Relaxed structures: P-3m1 SnS2(0001) on R-3m KErTe2(10-14)

11 cells of SnS2(0001) on 3 of KErTe2(10-14), with [5-4-10] along [20-2-1]; the film is strained by +2.6% and −2.9% in the plane and +0.4% along its normal. The learned potential PET-MAD placed the film on the substrate, for up to three pairs of terminations. DFT then relaxed up to 6 Å on each side of the interface, with the rest of the substrate held and the rest of the film rigid, and the same atoms of each slab alone.

The interface (18 Er, 18 K, 88 S, 44 Sn and 36 Te atoms), relaxed in r2SCAN+rVV10:
204
Lattice="0 9.585 0 -13.2855 0 0 0 0 53.76" pbc="T T F"
Te -8.856 1.958 6.583
Te -4.427 1.958 6.583
Te 0.001 1.958 6.583
K -11.068 8.835 6.72
K -6.639 8.835 6.72
K -2.211 8.835 6.72
Te -8.858 6.11 6.977
Te -4.43 6.11 6.977
Te -0.001 6.11 6.977
Er -11.072 3.94 7.098
Er -6.644 3.94 7.098
Er -2.215 3.94 7.098
K -8.857 1.347 10.061
K -4.428 1.347 10.061
K 0 1.347 10.061
Te -11.074 4.013 10.071
Te -6.645 4.013 10.071
Te -2.217 4.013 10.071
Er -8.86 6.192 10.083
Er -4.432 6.192 10.083
Er -0.003 6.192 10.083
Te -11.073 8.303 10.248
Te -6.645 8.303 10.248
Te -2.216 8.303 10.248
Te -8.857 6.12 13.201
Te -4.428 6.12 13.201
Te 0 6.12 13.201
K -11.071 3.447 13.376
K -6.643 3.447 13.376
K -2.214 3.447 13.376
Er -11.071 8.239 13.376
Er -6.643 8.239 13.376
Er -2.214 8.239 13.376
Te -8.857 0.774 13.55
Te -4.428 0.774 13.55
Te 0 0.774 13.55
Te -11.071 8.166 16.445
Te -6.643 8.166 16.445
Te -2.214 8.166 16.445
Er -8.857 0.7 16.619
Er -4.428 0.7 16.619
Er 0 0.7 16.619
K -8.857 5.493 16.619
K -4.428 5.493 16.619
K 0 5.493 16.619
Te -11.071 2.82 16.794
Te -6.643 2.82 16.794
Te -2.214 2.82 16.794
Te -8.859 0.621 19.719
Te -4.43 0.621 19.723
Te -0.009 0.62 19.716
Er -11.081 2.699 19.86
Er -6.639 2.701 19.877
Er -2.221 2.707 19.872
Te -8.857 4.843 19.914
Te -4.434 4.859 19.923
Te -0.004 4.854 19.907
K -11.073 7.564 19.878
K -6.647 7.565 19.915
K -2.217 7.568 19.867
Er -8.866 4.844 22.845
Er -13.283 4.902 22.84
Te -11.106 2.746 22.916
Te -6.626 2.756 22.949
Te -2.221 2.78 22.943
Er -4.407 4.903 22.863
Te -11.041 6.866 23.244
Te -2.192 6.913 23.225
Te -6.665 6.843 23.312
K -8.879 0.041 23.43
K -4.421 0.05 23.521
K -0.006 0.058 23.472
S -11.473 0.245 26.393
S -7.851 1.091 26.442
S -0.586 2.841 26.428
S -10.231 3.748 26.442
S -3.087 5.398 26.4
S -12.722 6.281 26.372
S -9.023 7.203 26.43
S -1.82 8.987 26.424
S -4.246 1.946 26.453
S -6.652 4.576 26.459
S -5.399 8.101 26.481
Sn -1.415 6.889 27.836
Sn -11.067 7.771 27.842
Sn -0.205 0.805 27.91
Sn -9.858 1.687 27.902
Sn -6.24 2.558 27.94
Sn -2.624 3.413 27.905
Sn -12.287 4.294 27.909
Sn -8.654 5.164 27.948
Sn -5.034 6.016 27.929
Sn -7.455 8.647 27.937
Sn -3.836 9.52 27.972
S -13.079 8.326 29.316
S -5.872 0.517 29.414
S -2.214 1.39 29.391
S -11.872 2.249 29.362
S -8.271 3.109 29.397
S -4.636 3.978 29.401
S -1.026 4.864 29.353
S -10.691 5.757 29.363
S -7.036 6.61 29.403
S -3.384 7.446 29.367
S -9.5 9.222 29.357
S -11.496 0.195 32.409
S -7.873 1.066 32.409
S -4.25 1.938 32.409
S -0.626 2.809 32.409
S -10.289 3.68 32.409
S -6.665 4.552 32.409
S -3.042 5.423 32.409
S -12.704 6.294 32.409
S -9.081 7.166 32.409
S -5.458 8.037 32.409
S -1.834 8.909 32.409
Sn -0.22 0.78 33.878
Sn -9.882 1.652 33.878
Sn -6.259 2.523 33.878
Sn -2.635 3.394 33.878
Sn -12.297 4.266 33.878
Sn -8.674 5.137 33.878
Sn -5.051 6.008 33.878
Sn -1.428 6.88 33.878
Sn -11.09 7.751 33.878
Sn -7.466 8.623 33.878
Sn -3.843 9.494 33.878
S -5.852 0.494 35.346
S -2.229 1.365 35.346
S -11.891 2.236 35.346
S -8.268 3.108 35.346
S -4.644 3.979 35.346
S -1.021 4.851 35.346
S -10.683 5.722 35.346
S -7.06 6.593 35.346
S -3.437 7.465 35.346
S -13.099 8.336 35.346
S -9.476 9.207 35.346
S -11.496 0.195 38.364
S -7.873 1.066 38.364
S -4.25 1.938 38.364
S -0.626 2.809 38.364
S -10.289 3.68 38.364
S -6.665 4.552 38.364
S -3.042 5.423 38.364
S -12.704 6.294 38.364
S -9.081 7.166 38.364
S -5.458 8.037 38.364
S -1.834 8.909 38.364
Sn -0.22 0.78 39.832
Sn -9.882 1.652 39.832
Sn -6.259 2.523 39.832
Sn -2.635 3.394 39.832
Sn -12.297 4.266 39.832
Sn -8.674 5.137 39.832
Sn -5.051 6.008 39.832
Sn -1.428 6.88 39.832
Sn -11.09 7.751 39.832
Sn -7.466 8.623 39.832
Sn -3.843 9.494 39.832
S -5.852 0.494 41.301
S -2.229 1.365 41.301
S -11.891 2.236 41.301
S -8.268 3.108 41.301
S -4.644 3.979 41.301
S -1.021 4.851 41.301
S -10.683 5.722 41.301
S -7.06 6.593 41.301
S -3.437 7.465 41.301
S -13.099 8.336 41.301
S -9.476 9.207 41.301
S -11.507 0.176 44.306
S -7.884 1.048 44.306
S -4.261 1.919 44.306
S -0.637 2.791 44.306
S -10.299 3.662 44.306
S -6.676 4.533 44.306
S -3.053 5.405 44.306
S -12.715 6.276 44.306
S -9.092 7.147 44.306
S -5.468 8.019 44.306
S -1.845 8.89 44.306
Sn -0.231 0.759 45.773
Sn -9.893 1.631 45.773
Sn -6.269 2.502 45.773
Sn -2.646 3.373 45.773
Sn -12.308 4.245 45.773
Sn -8.685 5.116 45.773
Sn -5.062 5.987 45.773
Sn -1.438 6.859 45.773
Sn -11.101 7.73 45.773
Sn -7.477 8.601 45.773
Sn -3.854 9.473 45.773
S -5.865 0.469 47.24
S -2.242 1.341 47.24
S -11.904 2.212 47.24
S -8.281 3.083 47.24
S -4.657 3.955 47.24
S -1.034 4.826 47.24
S -10.696 5.697 47.24
S -7.073 6.569 47.24
S -3.45 7.44 47.24
S -13.112 8.312 47.24
S -9.489 9.183 47.24

The strained slab of P-3m1 SnS2(0001) alone (88 S and 44 Sn atoms), relaxed in r2SCAN+rVV10:
132
Lattice="0 9.585 0 -13.2855 0 0 0 0 34.56" pbc="T T F"
S -11.492 0.213 6.896
S -7.868 1.084 6.896
S -4.245 1.956 6.896
S -0.622 2.827 6.896
S -10.284 3.698 6.896
S -6.66 4.57 6.896
S -3.037 5.441 6.896
S -12.699 6.312 6.896
S -9.076 7.184 6.896
S -5.453 8.055 6.896
S -1.829 8.927 6.896
Sn -0.215 0.796 8.362
Sn -9.877 1.667 8.362
Sn -6.254 2.538 8.362
Sn -2.631 3.41 8.362
Sn -12.293 4.281 8.362
Sn -8.669 5.152 8.362
Sn -5.046 6.024 8.362
Sn -1.423 6.895 8.362
Sn -11.085 7.766 8.362
Sn -7.462 8.638 8.362
Sn -3.838 9.509 8.362
S -5.85 0.504 9.829
S -2.226 1.375 9.829
S -11.889 2.247 9.829
S -8.265 3.118 9.829
S -4.642 3.99 9.829
S -1.019 4.861 9.829
S -10.681 5.732 9.829
S -7.057 6.604 9.829
S -3.434 7.475 9.829
S -13.096 8.346 9.829
S -9.473 9.218 9.829
S -11.506 0.179 12.833
S -7.883 1.05 12.833
S -4.26 1.922 12.833
S -0.636 2.793 12.833
S -10.298 3.664 12.833
S -6.675 4.536 12.833
S -3.052 5.407 12.833
S -12.714 6.279 12.833
S -9.091 7.15 12.833
S -5.467 8.021 12.833
S -1.844 8.893 12.833
Sn -0.23 0.764 14.301
Sn -9.892 1.636 14.301
Sn -6.269 2.507 14.301
Sn -2.645 3.378 14.301
Sn -12.307 4.25 14.301
Sn -8.684 5.121 14.301
Sn -5.061 5.993 14.301
Sn -1.437 6.864 14.301
Sn -11.1 7.735 14.301
Sn -7.476 8.607 14.301
Sn -3.853 9.478 14.301
S -5.862 0.478 15.77
S -2.239 1.349 15.77
S -11.901 2.221 15.77
S -8.278 3.092 15.77
S -4.654 3.963 15.77
S -1.031 4.835 15.77
S -10.693 5.706 15.77
S -7.07 6.577 15.77
S -3.447 7.449 15.77
S -13.109 8.32 15.77
S -9.485 9.191 15.77
S -11.506 0.179 18.788
S -7.883 1.05 18.788
S -4.26 1.922 18.788
S -0.636 2.793 18.788
S -10.298 3.664 18.788
S -6.675 4.536 18.788
S -3.052 5.407 18.788
S -12.714 6.279 18.788
S -9.091 7.15 18.788
S -5.467 8.021 18.788
S -1.844 8.893 18.788
Sn -0.23 0.764 20.256
Sn -9.892 1.636 20.256
Sn -6.269 2.507 20.256
Sn -2.645 3.378 20.256
Sn -12.307 4.25 20.256
Sn -8.684 5.121 20.256
Sn -5.061 5.993 20.256
Sn -1.437 6.864 20.256
Sn -11.1 7.735 20.256
Sn -7.476 8.607 20.256
Sn -3.853 9.478 20.256
S -5.862 0.478 21.724
S -2.239 1.349 21.724
S -11.901 2.221 21.724
S -8.278 3.092 21.724
S -4.654 3.963 21.724
S -1.031 4.835 21.724
S -10.693 5.706 21.724
S -7.07 6.577 21.724
S -3.447 7.449 21.724
S -13.109 8.32 21.724
S -9.485 9.191 21.724
S -11.517 0.161 24.73
S -7.894 1.032 24.73
S -4.27 1.903 24.73
S -0.647 2.775 24.73
S -10.309 3.646 24.73
S -6.686 4.517 24.73
S -3.063 5.389 24.73
S -12.725 6.26 24.73
S -9.101 7.131 24.73
S -5.478 8.003 24.73
S -1.855 8.874 24.73
Sn -0.24 0.743 26.197
Sn -9.903 1.615 26.197
Sn -6.279 2.486 26.197
Sn -2.656 3.357 26.197
Sn -12.318 4.229 26.197
Sn -8.695 5.1 26.197
Sn -5.072 5.972 26.197
Sn -1.448 6.843 26.197
Sn -11.11 7.714 26.197
Sn -7.487 8.586 26.197
Sn -3.864 9.457 26.197
S -5.875 0.454 27.664
S -2.252 1.325 27.664
S -11.914 2.196 27.664
S -8.291 3.068 27.664
S -4.667 3.939 27.664
S -1.044 4.81 27.664
S -10.706 5.682 27.664
S -7.083 6.553 27.664
S -3.459 7.424 27.664
S -13.122 8.296 27.664
S -9.498 9.167 27.664
